Relaxed structures from a DFT study of the reaction Hf(NMe2)4 → Hf(NMe2)3* + NMe2* (dissociative adsorption) on bare bixbyite In2O3(111)

They can include metastable forms and reference structures, such as a clean host or a free molecule. Learned potentials proposed many of the starting structures, and made any amorphous part.

A slab (C8H24HfIn48N4O72), relaxed in r2SCAN+rVV10 with the first 40 atoms held:
157
Lattice="14.3236 0 0 -7.1618 12.4046 0 0 0 27.5" pbc="T T F"
O -0.072 6.263 6
O 1.769 9.211 6
O -1.705 9.331 6
O 3.417 6.01 6.369
O -3.668 6.436 6.37
O 0.243 12.359 6.369
O 10.505 0.03 6.508
O 8.788 2.981 6.468
O 1.933 3.287 6.508
O 5.347 3.3 6.468
O 7.343 6.12 6.468
O 9.039 9.083 6.508
In -0.003 8.268 6.784
In 6.966 1.944 6.857
In 9.152 5.06 6.857
In 5.36 5.396 6.857
In -1.804 5.543 6.966
In 3.259 8.071 6.965
In -1.462 11.191 6.966
In 10.611 2.016 7.104
In 3.6 2.203 7.105
In 1.517 5.307 7.093
In 7.268 8.181 7.105
In -3.327 8.433 7.094
In 1.802 11.065 7.093
In 0.326 2.225 7.333
In -5.4 11.005 7.333
In 5.066 11.575 7.333
O 1.904 0.682 7.372
O 12.776 1.308 7.37
O 6.798 10.41 7.373
O 5.116 0.781 7.595
O 11.084 4.04 7.595
O 5.277 7.579 7.595
O -0.346 4.232 7.854
O 3.665 9.989 7.854
O -3.326 10.585 7.854
O 1.596 7.308 8.069
O -1.633 7.364 8.07
O 0.03 10.132 8.069
O 5.462 5.035 8.942
O 7.212 2.192 8.954
O 8.816 5.158 8.961
O 10.524 1.824 9.236
O 3.468 2.378 9.233
O 7.494 8.206 9.231
O 1.926 4.866 9.367
O -3.902 8.281 9.372
O 1.979 11.655 9.357
O 0.308 1.999 9.473
O -5.598 11.133 9.471
O 5.284 11.683 9.466
In 5.61 7.128 9.739
In 2.041 0.82 9.822
In 5.344 1.285 9.753
In 12.582 1.366 9.816
In 10.527 4.006 9.774
In 6.847 10.216 9.83
In 7.156 4.132 9.961
In -0.007 4.156 9.985
In -3.581 10.324 9.973
In 3.583 10.343 9.964
In 1.733 6.914 10.123
In -2.046 7.412 10.146
In 0.305 10.458 10.107
In 8.714 1.143 10.177
In 3.794 4.281 10.17
In 8.971 6.976 10.194
O 1.882 9.024 10.448
O -0.316 6.263 10.524
O -1.568 9.531 10.473
O -1.939 3.406 10.592
O 5.18 9.031 10.582
O -3.258 12.372 10.582
O 6.824 0.059 10.711
O 3.83 6.447 10.674
O 10.826 5.881 10.8
O 5.512 3.11 10.982
O 8.854 3.204 10.965
O 7.079 6.061 10.972
O 1.617 0.898 11.874
O 12.719 0.957 11.869
O 7.107 10.554 11.884
O 0.302 4.048 12.124
O -3.842 10.083 12.097
O 3.501 10.693 12.086
O 9.027 0.688 12.347
O 3.226 4.224 12.323
O 9.118 7.529 12.306
O 1.641 6.98 12.408
O -1.863 7.571 12.551
In 2.106 9.106 12.582
In -1.761 9.658 12.598
O 0.363 10.256 12.596
In -0.257 6.068 12.719
In 7.041 0.077 12.838
In -1.543 2.955 12.819
In 3.721 6.269 12.794
In -3.842 12.235 12.847
In 1.792 2.729 12.948
In 5.346 9.618 12.868
In 11.048 0.2 12.965
In 10.651 6.185 12.956
In 8.596 9.493 12.975
In 8.926 2.873 13.056
In 5.149 3.206 13.075
In 7.312 6.339 13.065
In 14.313 0.005 13.157
O 8.895 4.948 13.44
O -1.889 11.576 13.449
O 6.951 2.135 13.483
O 5.503 5.289 13.484
O 3.813 8.251 13.464
O 3.644 1.832 13.581
O 10.883 2.259 13.553
O -2.002 4.947 13.565
O 6.89 8.326 13.618
O 0.058 2.013 13.946
O -5.47 11.347 13.953
O 5.375 11.485 13.963
H -3.587 8.899 14.693
H 1.889 4.924 14.883
N 0.103 6.092 14.987
H 1.798 7.366 15.005
H 0.402 3.982 15.104
H -1.984 8.239 15.052
N -3.556 6.814 15.171
H 0.24 8.196 15.158
C -3.043 8.179 15.328
C 0.901 4.923 15.379
C 0.794 7.296 15.446
H 8.801 7.564 15.482
Hf -1.887 5.454 15.698
H 8.971 5.816 15.666
H 10.343 2.546 15.901
C 9.465 6.767 15.851
H 12.588 1.538 16.138
H 10.15 4.28 16.064
N 12.127 3.584 16.316
H -3.147 8.529 16.359
C 10.696 3.415 16.47
H 1.092 4.913 16.461
H 0.91 7.301 16.535
H -0.388 2.559 16.617
C 12.864 2.415 16.737
H 9.583 6.916 16.931
H -1.085 8.257 17.173
H 10.402 3.307 17.525
N -1.609 6.246 17.606
H 12.657 2.182 17.793
C -1.27 7.597 18.019
H -2.015 4.421 18.588
H -0.366 7.606 18.647
H -2.073 8.047 18.622
C -1.76 5.452 18.82
H -0.831 5.451 19.41
H -2.545 5.867 19.47

A slab (C8H24HfIn48N4O72), relaxed in r2SCAN+rVV10 with the first 40 atoms held:
157
Lattice="14.3236 0 0 -7.1618 12.4046 0 0 0 27.5" pbc="T T F"
O -0.072 6.263 6
O 1.769 9.211 6
O -1.705 9.331 6
O 3.417 6.011 6.369
O -3.668 6.436 6.37
O 0.243 12.359 6.369
O 10.505 0.03 6.508
O 8.788 2.981 6.468
O 1.933 3.287 6.508
O 5.347 3.3 6.468
O 7.343 6.12 6.468
O 9.039 9.083 6.508
In -0.003 8.268 6.784
In 6.966 1.944 6.857
In 9.152 5.06 6.857
In 5.36 5.396 6.857
In -1.804 5.543 6.966
In 3.259 8.071 6.965
In -1.463 11.191 6.966
In 10.611 2.016 7.104
In 3.6 2.203 7.105
In 1.517 5.307 7.093
In 7.267 8.181 7.105
In -3.327 8.433 7.094
In 1.802 11.065 7.093
In 0.326 2.225 7.333
In -5.4 11.005 7.333
In 5.066 11.575 7.333
O 1.904 0.682 7.372
O 12.775 1.308 7.37
O 6.798 10.41 7.373
O 5.116 0.781 7.595
O 11.085 4.04 7.595
O 5.277 7.579 7.595
O -0.346 4.232 7.854
O 3.665 9.989 7.854
O -3.326 10.585 7.854
O 1.596 7.308 8.069
O -1.633 7.364 8.07
O 0.03 10.133 8.069
O 7.247 2.187 8.936
O 5.477 5.06 8.945
O 8.815 5.169 8.95
O 10.518 1.82 9.228
O 3.48 2.381 9.223
O 7.479 8.202 9.23
O 1.92 4.857 9.354
O -3.919 8.308 9.374
O 1.988 11.64 9.373
O 0.295 1.974 9.479
O -5.601 11.188 9.488
O 5.281 11.67 9.462
In 5.353 1.281 9.745
In 10.534 3.999 9.744
In 12.557 1.348 9.812
In 5.567 7.119 9.785
In 6.852 10.206 9.781
In 2.043 0.883 9.899
In 7.185 4.137 9.95
In 0.025 4.109 9.995
In 3.58 10.339 9.983
In -3.59 10.354 9.981
In 3.826 4.302 10.115
In 1.757 6.902 10.132
In -2.051 7.44 10.117
In 0.313 10.445 10.118
In 8.709 1.146 10.168
In 8.963 6.988 10.188
O -0.324 6.231 10.48
O 1.893 9.005 10.485
O -1.573 9.535 10.475
O 3.873 0.007 10.636
O -1.924 3.396 10.569
O 5.183 9.039 10.578
O 6.807 0.041 10.696
O 10.841 5.886 10.712
O 3.785 6.455 10.76
O 5.601 3.075 10.935
O 8.883 3.235 10.969
O 7.102 6.076 10.979
O 7.132 10.505 11.835
O 12.652 0.914 11.865
O 1.612 1.133 11.997
O 3.352 4.124 12.126
O -3.829 10.101 12.099
O 3.553 10.656 12.146
O 0.297 3.931 12.209
O 9.015 0.699 12.28
O 9.181 7.501 12.344
O 1.485 6.958 12.516
In -0.37 6.032 12.609
O -1.927 7.588 12.567
In 2.106 9.064 12.624
In -1.758 9.669 12.609
O 0.378 10.253 12.572
In 7.061 0.074 12.831
In -1.601 2.96 12.779
In 10.682 6.076 12.838
In 5.354 9.539 12.822
In -3.805 12.298 12.882
In -7.117 12.395 12.912
In 10.936 0.168 13.048
In 5.226 3.202 13.012
In 3.52 6.078 13.03
In 8.638 9.489 12.978
In 8.93 2.9 13.063
In 7.301 6.327 13.082
In 1.959 2.964 13.183
O -1.983 4.982 13.426
O 3.803 8.164 13.444
O 6.995 2.131 13.484
O 10.873 2.319 13.53
O 8.937 4.99 13.483
O 5.521 5.263 13.479
O -1.865 11.583 13.455
O 3.746 1.839 13.644
O 6.925 8.335 13.607
O -5.461 11.391 13.881
O 5.563 11.472 13.989
O -0.485 1.715 14.247
N 2.364 4.668 14.656
H 0.299 5.214 14.692
H 3.811 10.288 15.233
H 2.081 10.707 15.171
H 4.259 3.944 15.311
C 1.185 5.204 15.337
N 3.414 12.369 15.294
H 8.556 0.651 15.384
Hf 12.749 0.594 15.557
C 3.061 10.983 15.608
H 9.81 1.883 15.694
H -1.891 3.745 15.653
C 3.318 4.309 15.719
H 1.35 6.221 15.716
C 9.543 0.838 15.846
H 6.247 9.981 15.989
H 0.892 4.573 16.187
H 7.987 10.246 16.155
H 3.557 5.185 16.336
H 2.914 3.53 16.377
C 7.006 10.448 16.616
C 12.11 3.48 16.661
H 2.966 10.83 16.692
N 6.781 11.872 16.745
H 11.053 3.783 16.754
H 9.418 0.672 16.924
N 12.296 2.071 16.926
H -5.526 12.341 17.156
H -1.645 4.097 17.376
C 0.632 0.084 17.581
H 6.99 9.955 17.599
H 0.453 1.157 17.675
C 11.918 1.752 18.287
H 12.052 0.686 18.489
H 10.868 2.012 18.496
H -6.528 12.056 18.592
H 12.533 2.307 19.013

A slab (C8H24HfIn48N4O72), relaxed in r2SCAN+rVV10 with the first 40 atoms held:
157
Lattice="14.3236 0 0 -7.1618 12.4046 0 0 0 27.5" pbc="T T F"
O -0.072 6.263 6
O 1.769 9.211 6
O -1.705 9.331 6
O 3.417 6.011 6.369
O -3.668 6.436 6.37
O 0.243 12.359 6.369
O 10.505 0.03 6.508
O 8.788 2.981 6.468
O 1.933 3.287 6.508
O 5.347 3.3 6.468
O 7.343 6.12 6.468
O 9.039 9.083 6.508
In -0.003 8.268 6.784
In 6.966 1.944 6.857
In 9.152 5.06 6.857
In 5.36 5.396 6.857
In -1.804 5.543 6.966
In 3.259 8.071 6.965
In -1.463 11.191 6.966
In 10.611 2.016 7.104
In 3.6 2.203 7.105
In 1.517 5.307 7.093
In 7.267 8.181 7.105
In -3.327 8.433 7.094
In 1.802 11.065 7.093
In 0.326 2.225 7.333
In -5.4 11.005 7.333
In 5.066 11.575 7.333
O 1.904 0.682 7.372
O 12.775 1.308 7.37
O 6.798 10.41 7.373
O 5.116 0.781 7.595
O 11.085 4.04 7.595
O 5.277 7.579 7.595
O -0.346 4.232 7.854
O 3.665 9.989 7.854
O -3.326 10.585 7.854
O 1.596 7.308 8.069
O -1.633 7.364 8.07
O 0.03 10.133 8.069
O 7.246 2.187 8.937
O 5.477 5.059 8.945
O 8.815 5.168 8.95
O 10.518 1.82 9.227
O 3.48 2.381 9.223
O 7.479 8.201 9.23
O 1.92 4.857 9.354
O -3.919 8.308 9.373
O 1.988 11.641 9.373
O 0.295 1.973 9.478
O -5.601 11.189 9.488
O 5.281 11.67 9.462
In 5.353 1.281 9.745
In 10.534 3.998 9.744
In 12.557 1.348 9.813
In 5.567 7.118 9.785
In 6.852 10.206 9.78
In 2.043 0.883 9.899
In 0.025 4.109 9.995
In 7.185 4.137 9.95
In 3.58 10.339 9.983
In -3.591 10.354 9.981
In 3.826 4.301 10.116
In 1.757 6.902 10.132
In -2.051 7.44 10.117
In 0.313 10.445 10.118
In 8.709 1.146 10.168
In 8.963 6.988 10.187
O -0.324 6.231 10.479
O 1.892 9.005 10.485
O -1.573 9.535 10.474
O 3.873 0.007 10.637
O -1.924 3.395 10.568
O 5.183 9.039 10.577
O 6.808 0.041 10.697
O 10.841 5.886 10.711
O 3.785 6.454 10.759
O 5.601 3.075 10.936
O 8.883 3.235 10.969
O 7.102 6.075 10.978
O 7.132 10.505 11.835
O 12.652 0.914 11.865
O 1.613 1.133 11.997
O 3.351 4.123 12.126
O -3.83 10.101 12.098
O 3.552 10.656 12.146
O 0.297 3.932 12.208
O 9.015 0.699 12.282
O 9.181 7.501 12.344
O 1.484 6.959 12.517
In -0.371 6.033 12.608
O -1.928 7.588 12.566
In 2.105 9.064 12.624
In -1.759 9.669 12.608
O 0.377 10.253 12.572
In 7.061 0.075 12.832
In -1.598 2.959 12.78
In 10.682 6.075 12.838
In 5.355 9.538 12.819
In -3.806 12.299 12.884
In -7.116 12.395 12.912
In 5.225 3.202 13.013
In 3.52 6.078 13.03
In 8.638 9.488 12.978
In 10.937 0.168 13.05
In 8.931 2.899 13.064
In 7.302 6.326 13.082
In 1.957 2.965 13.187
O -1.982 4.982 13.426
O 3.803 8.164 13.442
O 6.995 2.131 13.485
O 10.874 2.319 13.53
O 8.937 4.989 13.483
O 5.522 5.262 13.479
O -1.866 11.583 13.454
O 3.745 1.84 13.647
O 6.925 8.334 13.606
O -5.461 11.39 13.881
O 5.564 11.472 13.987
O -0.479 1.714 14.246
N 2.364 4.673 14.653
H 0.295 5.2 14.688
H 3.812 10.288 15.235
H 2.083 10.71 15.177
H 4.254 3.944 15.317
C 1.187 5.231 15.324
N 3.418 12.37 15.296
H 8.561 0.654 15.396
Hf 12.754 0.59 15.559
C 3.064 10.985 15.612
H 9.818 1.886 15.693
H -1.929 3.736 15.653
C 3.315 4.318 15.722
H 1.348 6.267 15.651
C 9.551 0.842 15.852
H 6.235 9.971 15.979
H 0.91 4.637 16.206
H 7.975 10.221 16.162
H 3.559 5.197 16.332
H 2.904 3.547 16.384
C 6.992 10.43 16.614
C 12.1 3.47 16.669
H 2.97 10.832 16.696
N 6.779 11.857 16.743
H 11.042 3.761 16.786
H 9.433 0.681 16.931
N 12.308 2.064 16.933
H -5.528 12.299 17.176
H -1.646 4.097 17.368
C 0.627 0.056 17.591
H 6.963 9.936 17.596
H 0.461 1.131 17.683
C 11.952 1.744 18.3
H 12.109 0.681 18.504
H 10.899 1.982 18.52
H -6.549 12.027 18.602
H 12.562 2.315 19.018

A slab (C8H24HfIn48N4O72), relaxed in r2SCAN+rVV10 with the first 40 atoms held:
157
Lattice="14.3236 0 0 -7.1618 12.4046 0 0 0 27.5" pbc="T T F"
O -0.072 6.263 6
O 1.769 9.211 6
O -1.705 9.331 6
O 3.417 6.011 6.369
O -3.668 6.436 6.37
O 0.243 12.359 6.369
O 10.505 0.03 6.508
O 8.788 2.981 6.468
O 1.933 3.287 6.508
O 5.347 3.3 6.468
O 7.343 6.12 6.468
O 9.039 9.083 6.508
In -0.003 8.268 6.784
In 6.966 1.944 6.857
In 9.152 5.06 6.857
In 5.36 5.396 6.857
In -1.804 5.543 6.966
In 3.259 8.071 6.965
In -1.463 11.191 6.966
In 10.611 2.016 7.104
In 3.6 2.203 7.105
In 1.517 5.307 7.093
In 7.267 8.181 7.105
In -3.327 8.433 7.094
In 1.802 11.065 7.093
In 0.326 2.225 7.333
In -5.4 11.005 7.333
In 5.066 11.575 7.333
O 1.904 0.682 7.372
O 12.775 1.308 7.37
O 6.798 10.41 7.373
O 5.116 0.781 7.595
O 11.085 4.04 7.595
O 5.277 7.579 7.595
O -0.346 4.232 7.854
O 3.665 9.989 7.854
O -3.326 10.585 7.854
O 1.596 7.308 8.069
O -1.633 7.364 8.07
O 0.03 10.133 8.069
O 7.247 2.187 8.936
O 5.477 5.06 8.945
O 8.815 5.168 8.95
O 10.519 1.82 9.227
O 3.48 2.381 9.223
O 7.479 8.202 9.23
O 1.919 4.857 9.354
O -3.919 8.308 9.373
O 1.988 11.64 9.373
O 0.295 1.973 9.478
O -5.601 11.188 9.488
O 5.281 11.67 9.462
In 5.353 1.281 9.744
In 10.535 3.998 9.745
In 12.557 1.348 9.813
In 5.567 7.119 9.784
In 6.852 10.206 9.78
In 2.043 0.883 9.899
In 7.185 4.137 9.95
In 0.025 4.108 9.996
In 3.58 10.339 9.982
In -3.59 10.354 9.981
In 3.826 4.302 10.115
In 1.756 6.902 10.132
In -2.051 7.44 10.117
In 0.314 10.445 10.117
In 8.709 1.146 10.167
In 8.963 6.988 10.187
O -0.324 6.23 10.479
O 1.893 9.005 10.485
O -1.572 9.535 10.474
O 3.873 0.007 10.636
O -1.924 3.395 10.57
O 5.183 9.039 10.577
O 6.807 0.04 10.695
O 10.841 5.886 10.711
O 3.785 6.454 10.758
O 5.601 3.075 10.934
O 8.883 3.235 10.968
O 7.102 6.076 10.978
O 7.13 10.507 11.835
O 12.652 0.913 11.866
O 1.613 1.133 11.996
O 3.351 4.123 12.125
O -3.829 10.101 12.098
O 3.554 10.656 12.146
O 0.297 3.93 12.21
O 9.014 0.698 12.278
O 9.18 7.502 12.344
O 1.485 6.958 12.514
In -0.37 6.032 12.608
O -1.928 7.588 12.566
In 2.106 9.064 12.624
In -1.758 9.669 12.608
O 0.378 10.252 12.572
In 7.062 0.074 12.831
In -1.6 2.958 12.783
In 10.682 6.076 12.838
In 5.354 9.539 12.82
In -3.805 12.298 12.883
In -7.116 12.397 12.913
In 10.935 0.168 13.048
In 5.226 3.202 13.011
In 3.52 6.078 13.029
In 8.638 9.49 12.977
In 8.93 2.9 13.062
In 7.301 6.328 13.081
In 1.958 2.964 13.185
O -1.983 4.982 13.424
O 3.803 8.163 13.441
O 6.995 2.132 13.482
O 10.871 2.317 13.529
O 8.936 4.99 13.482
O 5.522 5.263 13.477
O -1.865 11.583 13.453
O 3.746 1.839 13.645
O 6.925 8.336 13.606
O -5.461 11.391 13.879
O 5.566 11.474 13.993
O -0.482 1.712 14.251
N 2.366 4.672 14.654
H 0.3 5.212 14.69
H 2.091 10.68 15.146
H 3.825 10.28 15.237
H 8.54 0.624 15.347
H 4.261 3.948 15.309
C 1.188 5.214 15.333
N 3.404 12.357 15.288
Hf 12.739 0.591 15.561
C 3.061 10.968 15.598
H 9.78 1.862 15.687
H -1.79 3.77 15.653
C 3.322 4.319 15.718
H 1.352 6.236 15.699
C 9.517 0.814 15.828
H 6.363 10.007 15.879
H 0.9 4.593 16.191
H 3.565 5.199 16.327
H 8.052 10.311 16.298
H 2.918 3.545 16.381
C 12.133 3.507 16.633
C 7.012 10.457 16.629
H 11.082 3.843 16.655
H 2.951 10.815 16.68
N 6.719 11.868 16.802
H 9.373 0.64 16.901
N 12.254 2.09 16.89
H -1.653 4.098 17.393
H -5.68 12.336 17.535
H 6.879 9.91 17.573
C 0.423 0.043 17.813
H 0.213 1.107 17.936
C 11.776 1.769 18.219
H 11.841 0.693 18.409
H 10.729 2.078 18.367
H -6.875 11.955 18.786
H 12.371 2.277 18.995

A slab (C8H24HfIn48N4O72), relaxed in r2SCAN+rVV10 with the first 40 atoms held:
157
Lattice="14.3236 0 0 -7.1618 12.4046 0 0 0 27.5" pbc="T T F"
O -0.072 6.263 6
O 1.769 9.211 6
O -1.705 9.331 6
O 3.417 6.01 6.369
O -3.668 6.436 6.37
O 0.243 12.359 6.369
O 10.505 0.03 6.508
O 8.788 2.981 6.468
O 1.933 3.287 6.508
O 5.347 3.3 6.468
O 7.343 6.12 6.468
O 9.039 9.083 6.508
In -0.003 8.268 6.784
In 6.966 1.944 6.857
In 9.152 5.06 6.857
In 5.36 5.396 6.857
In -1.804 5.543 6.966
In 3.259 8.071 6.965
In -1.462 11.191 6.966
In 10.611 2.016 7.104
In 3.6 2.203 7.105
In 1.517 5.307 7.093
In 7.268 8.181 7.105
In -3.327 8.433 7.094
In 1.802 11.065 7.093
In 0.326 2.225 7.333
In -5.4 11.005 7.333
In 5.066 11.575 7.333
O 1.904 0.682 7.372
O 12.776 1.308 7.37
O 6.798 10.41 7.373
O 5.116 0.781 7.595
O 11.084 4.04 7.595
O 5.277 7.579 7.595
O -0.346 4.232 7.854
O 3.665 9.989 7.854
O -3.326 10.585 7.854
O 1.596 7.308 8.069
O -1.633 7.364 8.07
O 0.03 10.132 8.069
O 7.247 2.187 8.936
O 5.477 5.06 8.945
O 8.814 5.168 8.95
O 10.518 1.819 9.227
O 3.48 2.381 9.223
O 7.479 8.202 9.23
O 1.919 4.857 9.354
O -3.919 8.308 9.373
O 1.988 11.64 9.373
O 0.295 1.973 9.479
O -5.6 11.188 9.488
O 5.281 11.67 9.462
In 5.354 1.281 9.745
In 10.535 3.998 9.745
In 12.557 1.348 9.814
In 5.567 7.119 9.785
In 6.852 10.206 9.781
In 2.043 0.883 9.899
In 7.185 4.137 9.95
In 0.025 4.108 9.996
In 3.58 10.34 9.983
In -3.59 10.354 9.981
In 3.826 4.302 10.115
In 1.757 6.902 10.132
In -2.051 7.44 10.118
In 0.314 10.445 10.118
In 8.709 1.146 10.168
In 8.963 6.988 10.187
O -0.324 6.231 10.479
O 1.893 9.005 10.484
O -1.572 9.534 10.474
O 3.873 0.007 10.635
O -1.924 3.395 10.569
O 5.183 9.039 10.577
O 6.807 0.041 10.696
O 10.841 5.886 10.711
O 3.785 6.454 10.758
O 5.601 3.075 10.934
O 8.883 3.235 10.968
O 7.102 6.076 10.978
O 7.131 10.506 11.835
O 12.653 0.914 11.866
O 1.614 1.132 11.995
O 3.351 4.123 12.126
O -3.828 10.101 12.099
O 3.554 10.657 12.146
O 0.298 3.93 12.209
O 9.014 0.698 12.28
O 9.18 7.502 12.344
O 1.485 6.958 12.516
In -0.37 6.031 12.609
O -1.928 7.588 12.565
In 2.106 9.064 12.624
In -1.758 9.669 12.608
O 0.378 10.252 12.57
In 7.061 0.075 12.831
In -1.599 2.958 12.783
In 10.682 6.076 12.838
In 5.354 9.539 12.82
In -3.805 12.297 12.882
In -7.116 12.397 12.913
In 5.225 3.202 13.011
In 3.518 6.078 13.031
In 8.638 9.49 12.978
In 10.936 0.169 13.051
In 8.93 2.901 13.062
In 7.301 6.328 13.082
In 1.958 2.962 13.184
O -1.982 4.982 13.423
O 3.803 8.164 13.442
O 6.994 2.133 13.483
O 10.871 2.319 13.527
O 8.937 4.991 13.482
O 5.522 5.263 13.478
O -1.864 11.583 13.454
O 3.747 1.838 13.645
O 6.924 8.336 13.605
O -5.461 11.39 13.879
O 5.566 11.474 13.992
O -0.478 1.711 14.25
N 2.366 4.671 14.654
H 0.297 5.202 14.692
H 3.818 10.286 15.237
H 2.085 10.696 15.178
H 4.274 3.979 15.309
C 1.185 5.203 15.336
N 3.41 12.365 15.293
H 8.548 0.637 15.366
Hf 12.746 0.591 15.564
H -1.789 3.762 15.643
C 3.065 10.978 15.611
H 9.794 1.875 15.689
C 3.322 4.316 15.718
H 1.344 6.222 15.71
C 9.53 0.828 15.837
H 6.35 10.005 15.87
H 0.899 4.573 16.189
H 3.539 5.188 16.348
H 8.038 10.287 16.31
H 2.932 3.519 16.363
C 12.151 3.506 16.631
C 6.996 10.445 16.629
H 11.101 3.844 16.669
H 2.974 10.827 16.696
N 6.718 11.859 16.803
H 9.396 0.66 16.913
N 12.274 2.091 16.896
H -1.621 4.101 17.377
H 6.846 9.897 17.57
H -5.681 12.298 17.551
C 0.422 0.023 17.82
H 0.228 1.09 17.94
C 11.807 1.779 18.231
H 11.879 0.706 18.431
H 10.76 2.084 18.384
H -6.893 11.939 18.793
H 12.405 2.298 18.998
